Relaxed structures: P6/mmm TaB2(0001) on Fm-3m Pt(111)

7 cells of TaB2(0001) on 9 of Pt(111), with [1-540] along [10-1]; the film is strained by +2.4% and +2.4% in the plane and −1.4% along its normal. The learned potential PET-MAD placed the film on the substrate, for up to three pairs of terminations. DFT then relaxed up to 6 Å on each side of the interface, with the rest of the substrate held and the rest of the film rigid, and the same atoms of each slab alone.

The interface (56 B, 54 Pt and 28 Ta atoms), relaxed in r2SCAN+rVV10:
138
Lattice="8.3482 0 0 -4.1741 7.2298 0 0 0 38.4" pbc="T T F"
Pt 1.393 0.808 6.73
Pt 4.176 0.808 6.73
Pt 6.959 0.808 6.73
Pt 0.002 3.218 6.73
Pt 2.785 3.218 6.73
Pt 5.567 3.218 6.73
Pt -1.39 5.628 6.73
Pt 1.393 5.628 6.73
Pt 4.176 5.628 6.73
Pt 0.001 1.607 9.021
Pt 2.784 1.607 9.021
Pt 5.566 1.607 9.021
Pt -1.391 4.017 9.021
Pt 1.392 4.017 9.021
Pt 4.175 4.017 9.021
Pt -2.782 6.427 9.021
Pt 0.001 6.427 9.021
Pt 2.784 6.427 9.021
Pt 0 0 11.272
Pt 2.783 0 11.272
Pt 5.566 0 11.272
Pt -1.391 2.41 11.272
Pt 1.391 2.41 11.272
Pt 4.174 2.41 11.272
Pt -2.783 4.82 11.272
Pt 0 4.82 11.272
Pt 2.783 4.82 11.272
Pt 1.355 0.811 13.528
Pt 4.143 0.835 13.533
Pt 6.926 0.832 13.537
Pt -0.037 3.22 13.537
Pt 2.741 3.223 13.516
Pt 5.547 3.227 13.535
Pt -1.403 5.635 13.526
Pt 4.154 5.636 13.513
Pt 1.36 5.653 13.514
Pt 2.744 1.596 15.815
Pt 1.343 4.022 15.758
Pt 4.173 3.991 15.752
Pt -2.757 6.402 15.803
Pt 0.003 6.473 15.82
Pt 2.794 6.465 15.753
Pt -0.009 1.6 15.856
Pt 5.555 1.635 15.852
Pt -1.389 4.022 15.856
Pt 2.776 4.823 17.906
Pt -4.035 7.105 18.149
Pt 5.75 0.081 18.162
Pt 4.044 2.35 18.182
Pt 1.314 2.487 18.172
Pt 5.517 4.651 18.17
Pt 0.059 4.96 18.163
Pt -1.346 2.439 18.27
Pt -1.354 7.202 18.259
Ta 7.584 0.691 20.374
Ta 2.322 1.672 20.381
Ta 5.303 2.761 20.383
Ta -0.104 3.708 20.384
Ta 2.887 4.783 20.394
Ta -2.49 5.873 20.384
Ta 0.43 6.821 20.379
B 1.071 0.324 21.904
B 5.843 1.001 21.913
B 4.076 1.35 21.911
B 0.495 2.027 21.909
B -1.301 2.384 21.949
B 3.467 3.071 21.913
B 1.683 3.421 21.906
B -1.894 4.118 21.912
B 4.656 4.447 21.914
B 1.096 5.134 21.902
B -0.711 5.467 21.918
B 4.065 6.163 21.902
B 2.28 6.508 21.9
B -1.303 7.2 21.95
Ta 7.639 0.657 23.558
Ta 2.279 1.694 23.556
Ta 5.259 2.728 23.554
Ta -0.101 3.761 23.555
Ta 2.874 4.793 23.576
Ta -2.5 5.824 23.558
Ta 0.489 6.852 23.55
B 1.084 0.316 25.178
B 5.854 1.004 25.178
B 4.066 1.348 25.178
B 0.488 2.037 25.178
B -1.301 2.381 25.178
B 3.469 3.07 25.178
B 1.68 3.414 25.178
B -1.897 4.103 25.178
B 4.662 4.447 25.178
B 1.084 5.135 25.178
B -0.705 5.48 25.178
B 4.066 6.168 25.178
B 2.277 6.513 25.178
B -1.301 7.201 25.178
Ta 7.643 0.66 26.811
Ta 2.277 1.693 26.811
Ta 5.258 2.725 26.811
Ta -0.108 3.758 26.811
Ta 2.873 4.791 26.811
Ta -2.494 5.824 26.811
Ta 0.488 6.857 26.811
B 1.084 0.315 28.424
B 5.853 1.004 28.424
B 4.065 1.348 28.424
B 0.487 2.036 28.424
B -1.302 2.381 28.424
B 3.468 3.069 28.424
B 1.68 3.413 28.424
B -1.899 4.102 28.424
B 4.662 4.446 28.424
B 1.083 5.135 28.424
B -0.705 5.479 28.424
B 4.064 6.168 28.424
B 2.276 6.512 28.424
B -1.302 7.2 28.424
Ta 7.643 0.656 30.032
Ta 2.276 1.689 30.032
Ta 5.258 2.722 30.032
Ta -0.109 3.755 30.032
Ta 2.873 4.788 30.032
Ta -2.494 5.821 30.032
Ta 0.488 6.853 30.032
B 1.085 0.315 31.629
B 5.855 1.001 31.629
B 4.067 1.347 31.629
B 0.488 2.034 31.629
B -1.3 2.38 31.629
B 3.47 3.067 31.629
B 1.682 3.413 31.629
B -1.897 4.099 31.629
B 4.663 4.446 31.629
B 1.084 5.132 31.629
B -0.703 5.479 31.629
B 4.066 6.165 31.629
B 2.278 6.511 31.629
B -1.301 7.198 31.629

The strained slab of P6/mmm TaB2(0001) alone (56 B and 28 Ta atoms), relaxed in r2SCAN+rVV10:
84
Lattice="8.3482 0 0 -4.1741 7.2298 0 0 0 25.6" pbc="T T F"
Ta 7.644 0.66 7.245
Ta 2.277 1.693 7.245
Ta 5.258 2.726 7.245
Ta -0.108 3.759 7.244
Ta 2.873 4.792 7.245
Ta -2.494 5.825 7.245
Ta 0.488 6.857 7.245
B 1.088 0.316 8.711
B 5.85 1.004 8.711
B 4.07 1.349 8.711
B 0.484 2.037 8.711
B -1.297 2.382 8.711
B 3.465 3.07 8.711
B 1.685 3.415 8.711
B -1.902 4.103 8.711
B 4.666 4.448 8.711
B 1.08 5.136 8.711
B -0.7 5.481 8.711
B 4.061 6.169 8.711
B 2.281 6.513 8.711
B -1.305 7.201 8.711
Ta 7.643 0.66 10.37
Ta 2.277 1.693 10.37
Ta 5.258 2.726 10.37
Ta -0.109 3.759 10.37
Ta 2.873 4.792 10.37
Ta -2.494 5.825 10.37
Ta 0.488 6.857 10.37
B 1.084 0.316 11.986
B 5.855 1.005 11.986
B 4.066 1.349 11.986
B 0.488 2.038 11.986
B -1.301 2.382 11.986
B 3.469 3.07 11.986
B 1.681 3.415 11.986
B -1.897 4.103 11.986
B 4.662 4.447 11.986
B 1.084 5.136 11.986
B -0.705 5.48 11.986
B 4.066 6.169 11.986
B 2.277 6.513 11.986
B -1.301 7.202 11.986
Ta 7.644 0.66 13.618
Ta 2.277 1.693 13.618
Ta 5.258 2.726 13.618
Ta -0.108 3.759 13.618
Ta 2.873 4.792 13.618
Ta -2.494 5.825 13.618
Ta 0.488 6.857 13.618
B 1.084 0.316 15.232
B 5.854 1.004 15.232
B 4.065 1.348 15.232
B 0.487 2.037 15.232
B -1.301 2.381 15.232
B 3.468 3.07 15.232
B 1.68 3.414 15.232
B -1.899 4.103 15.232
B 4.662 4.447 15.232
B 1.083 5.136 15.232
B -0.705 5.48 15.232
B 4.064 6.168 15.232
B 2.276 6.513 15.232
B -1.302 7.201 15.232
Ta 7.643 0.657 16.84
Ta 2.277 1.69 16.84
Ta 5.258 2.723 16.84
Ta -0.109 3.756 16.84
Ta 2.873 4.788 16.84
Ta -2.494 5.821 16.84
Ta 0.488 6.854 16.84
B 1.086 0.315 18.437
B 5.855 1.002 18.436
B 4.067 1.348 18.437
B 0.488 2.034 18.436
B -1.3 2.381 18.437
B 3.47 3.067 18.436
B 1.682 3.414 18.437
B -1.897 4.1 18.436
B 4.663 4.447 18.437
B 1.084 5.133 18.436
B -0.703 5.479 18.437
B 4.066 6.166 18.436
B 2.278 6.512 18.437
B -1.301 7.199 18.436
